Relaxed structures from a DFT study of these cases:
- C in place of one N atom in the top plane of the TiN(100) surface
- C in place of one N atom 2.1 Å below the TiN(100) surface
- C in place of one N atom 4.3 Å below the TiN(100) surface

They can include metastable forms, forms that only their symmetry keeps from distorting, and reference structures, such as a clean host or a free molecule. Many lattices were held, and may come from another functional. Learned potentials proposed many of the starting structures, and made any amorphous part.

A slab (1 C, 47 N and 48 Ti atoms), relaxed in rev-vdW-DF2 with the first 32 atoms held:
96
Lattice="8.4645 0 0 0 8.4645 0 0 0 24.1" pbc="T T F"
N 0 0 5.5
Ti 2.116 0 5.5
N 4.232 0 5.5
Ti 6.348 0 5.5
Ti 0 2.116 5.5
N 2.116 2.116 5.5
Ti 4.232 2.116 5.5
N 6.348 2.116 5.5
N 0 4.232 5.5
Ti 2.116 4.232 5.5
N 4.232 4.232 5.5
Ti 6.348 4.232 5.5
Ti 0 6.348 5.5
N 2.116 6.348 5.5
Ti 4.232 6.348 5.5
N 6.348 6.348 5.5
Ti 0 0 7.616
N 2.116 0 7.616
Ti 4.232 0 7.616
N 6.348 0 7.616
N 0 2.116 7.616
Ti 2.116 2.116 7.616
N 4.232 2.116 7.616
Ti 6.348 2.116 7.616
Ti 0 4.232 7.616
N 2.116 4.232 7.616
Ti 4.232 4.232 7.616
N 6.348 4.232 7.616
N 0 6.348 7.616
Ti 2.116 6.348 7.616
N 4.232 6.348 7.616
Ti 6.348 6.348 7.616
N 0 -0.001 9.734
Ti 2.117 0.001 9.722
N 4.232 0 9.736
Ti 6.347 0.001 9.722
Ti 0 2.116 9.721
N 2.116 2.116 9.736
Ti 4.232 2.116 9.722
N 6.349 2.116 9.736
N 0 4.232 9.734
Ti 2.117 4.231 9.722
N 4.232 4.233 9.736
Ti 6.347 4.231 9.722
Ti 0 6.348 9.718
N 2.116 6.348 9.734
Ti 4.232 6.348 9.721
N 6.349 6.348 9.734
N 2.116 0 11.812
N 6.348 0 11.812
N -0.001 2.116 11.814
N 4.232 2.116 11.812
N 2.116 4.232 11.812
N 6.348 4.232 11.812
N -0.001 6.348 11.813
N 4.232 6.348 11.814
Ti 2.115 2.116 11.861
Ti 6.349 2.116 11.861
Ti -0.001 4.233 11.86
Ti 4.232 4.233 11.861
Ti 2.114 6.348 11.86
Ti 6.349 6.348 11.86
Ti -0.001 8.463 11.86
Ti 4.232 8.463 11.861
Ti 2.116 0 13.907
Ti 6.347 0 13.907
Ti -0.001 2.116 13.909
Ti 4.232 2.115 13.908
Ti 2.116 4.231 13.907
Ti 6.347 4.231 13.907
Ti -0.001 6.348 13.915
Ti 4.232 6.348 13.909
N 2.114 2.116 13.966
N 6.349 2.116 13.967
N -0.001 4.233 13.968
N 4.232 4.233 13.966
N 2.115 6.348 13.968
N 6.348 6.348 13.968
N -0.001 8.463 13.968
N 4.232 8.462 13.966
Ti 2.106 2.116 15.939
Ti 6.357 2.116 15.939
Ti -0.001 4.243 15.95
Ti 4.231 4.241 15.939
Ti 2.104 6.348 15.95
Ti 6.359 6.348 15.95
Ti -0.001 8.453 15.95
Ti 4.231 8.454 15.939
N 2.127 0.011 16.093
N 6.336 0.011 16.093
N -0.001 2.116 16.114
N 4.232 2.116 16.102
N 2.127 4.22 16.093
N 6.336 4.22 16.093
N 4.232 6.348 16.114
C -0.001 6.348 16.16

A slab (1 C, 47 N and 48 Ti atoms), relaxed in rev-vdW-DF2 with the first 32 atoms held:
96
Lattice="8.4645 0 0 0 8.4645 0 0 0 24.1" pbc="T T F"
N 0 0 5.5
Ti 2.116 0 5.5
N 4.232 0 5.5
Ti 6.348 0 5.5
Ti 0 2.116 5.5
N 2.116 2.116 5.5
Ti 4.232 2.116 5.5
N 6.348 2.116 5.5
N 0 4.232 5.5
Ti 2.116 4.232 5.5
N 4.232 4.232 5.5
Ti 6.348 4.232 5.5
Ti 0 6.348 5.5
N 2.116 6.348 5.5
Ti 4.232 6.348 5.5
N 6.348 6.348 5.5
Ti 0 0 7.616
N 2.116 0 7.616
Ti 4.232 0 7.616
N 6.348 0 7.616
N 0 2.116 7.616
Ti 2.116 2.116 7.616
N 4.232 2.116 7.616
Ti 6.348 2.116 7.616
Ti 0 4.232 7.616
N 2.116 4.232 7.616
Ti 4.232 4.232 7.616
N 6.348 4.232 7.616
N 0 6.348 7.616
Ti 2.116 6.348 7.616
N 4.232 6.348 7.616
Ti 6.348 6.348 7.616
N 0 0 9.737
Ti 2.116 0.001 9.723
N 4.232 0 9.737
Ti 0.002 2.116 9.721
N 2.116 2.116 9.737
Ti 4.23 2.116 9.721
N 6.348 2.116 9.737
N 0 4.232 9.737
Ti 2.116 4.231 9.723
N 4.232 4.232 9.737
Ti 6.348 4.234 9.721
N 2.116 6.348 9.724
Ti 4.233 6.348 9.723
N 6.348 6.348 9.737
Ti 8.463 6.348 9.723
Ti 6.348 8.462 9.721
N 2.116 0.002 11.814
N 0 2.116 11.812
N 4.231 2.116 11.811
N 2.116 4.229 11.814
N 6.348 4.233 11.812
N 4.234 6.348 11.814
N 8.461 6.348 11.814
N 6.348 8.463 11.812
Ti 4.236 0.004 11.863
Ti 8.46 0.004 11.863
Ti 2.116 2.116 11.862
Ti 6.348 2.116 11.865
Ti 4.236 4.228 11.863
Ti 8.46 4.228 11.863
Ti 2.115 6.348 11.862
Ti 6.348 6.348 11.862
Ti 6.348 0.006 13.91
Ti 4.239 2.115 13.91
Ti 8.457 2.115 13.91
Ti 6.348 4.225 13.91
Ti 2.115 4.252 13.911
Ti 0.019 6.348 13.911
Ti 4.212 6.348 13.911
Ti 2.115 8.444 13.911
N 4.235 0.003 13.97
N 8.46 0.003 13.97
N 2.115 2.115 13.974
N 6.348 2.116 13.968
N 4.235 4.228 13.97
N 8.46 4.228 13.97
C 2.115 6.348 13.977
N 6.348 6.348 13.974
Ti 4.234 0.002 15.943
Ti 8.46 0.002 15.943
Ti 2.115 2.115 15.942
Ti 6.347 2.115 15.943
Ti 4.234 4.229 15.943
Ti 8.461 4.228 15.943
Ti 6.347 6.347 15.942
Ti 2.115 6.348 15.983
N 2.115 0.006 16.117
N 0 2.115 16.113
N 4.23 2.115 16.113
N 2.115 4.225 16.117
N 6.348 4.233 16.113
N 4.238 6.348 16.117
N 8.457 6.348 16.117
N 6.347 8.463 16.113

A slab (1 C, 47 N and 48 Ti atoms), relaxed in rev-vdW-DF2 with the first 32 atoms held:
96
Lattice="8.4645 0 0 0 8.4645 0 0 0 24.1" pbc="T T F"
N 0 0 5.5
Ti 2.116 0 5.5
N 4.232 0 5.5
Ti 6.348 0 5.5
Ti 0 2.116 5.5
N 2.116 2.116 5.5
Ti 4.232 2.116 5.5
N 6.348 2.116 5.5
N 0 4.232 5.5
Ti 2.116 4.232 5.5
N 4.232 4.232 5.5
Ti 6.348 4.232 5.5
Ti 0 6.348 5.5
N 2.116 6.348 5.5
Ti 4.232 6.348 5.5
N 6.348 6.348 5.5
Ti 0 0 7.616
N 2.116 0 7.616
Ti 4.232 0 7.616
N 6.348 0 7.616
N 0 2.116 7.616
Ti 2.116 2.116 7.616
N 4.232 2.116 7.616
Ti 6.348 2.116 7.616
Ti 0 4.232 7.616
N 2.116 4.232 7.616
Ti 4.232 4.232 7.616
N 6.348 4.232 7.616
N 0 6.348 7.616
Ti 2.116 6.348 7.616
N 4.232 6.348 7.616
Ti 6.348 6.348 7.616
N 0 0.001 9.738
Ti 0 2.116 9.724
N 2.114 2.116 9.734
Ti 4.232 2.116 9.743
N 6.35 2.116 9.734
N 0 4.231 9.738
Ti 2.112 4.237 9.72
N 4.232 4.234 9.734
Ti 6.353 4.237 9.72
Ti 0 6.348 9.721
N 2.117 6.348 9.738
Ti 4.232 6.348 9.724
N 6.347 6.348 9.738
Ti 2.112 8.46 9.72
N 4.232 8.462 9.734
Ti 6.353 8.46 9.72
N 0 2.116 11.815
C 4.232 2.116 11.827
N 2.112 4.236 11.817
N 6.352 4.236 11.817
N 0 6.348 11.816
N 4.232 6.348 11.815
N 2.112 8.461 11.817
N 6.352 8.461 11.817
Ti 0 0.001 11.869
Ti 4.232 0.017 11.864
Ti 2.133 2.116 11.864
Ti 6.331 2.116 11.864
Ti 0 4.231 11.869
Ti 4.232 4.215 11.864
Ti 2.117 6.348 11.869
Ti 6.348 6.348 11.869
Ti 0 2.116 13.916
Ti 4.232 2.116 13.925
Ti 2.11 4.238 13.917
Ti 6.354 4.238 13.917
Ti 0 6.348 13.914
Ti 4.232 6.348 13.916
Ti 2.11 8.458 13.917
Ti 6.354 8.458 13.917
N 0 0 13.97
N 2.115 2.116 13.973
N 6.349 2.116 13.973
N 0 4.231 13.97
N 4.232 4.233 13.973
N 2.116 6.348 13.97
N 6.348 6.348 13.97
N 4.232 8.464 13.973
Ti 0 0.001 15.944
Ti 4.232 -0.001 15.947
Ti 2.115 2.116 15.947
Ti 6.348 2.116 15.947
Ti 0 4.23 15.944
Ti 4.232 4.232 15.948
Ti 2.117 6.348 15.944
Ti 6.346 6.348 15.944
N 2.116 -0.001 16.115
N 6.348 -0.001 16.115
N 0 2.116 16.114
N 4.232 2.116 16.126
N 2.116 4.232 16.115
N 6.348 4.232 16.115
N 0 6.348 16.113
N 4.232 6.348 16.114
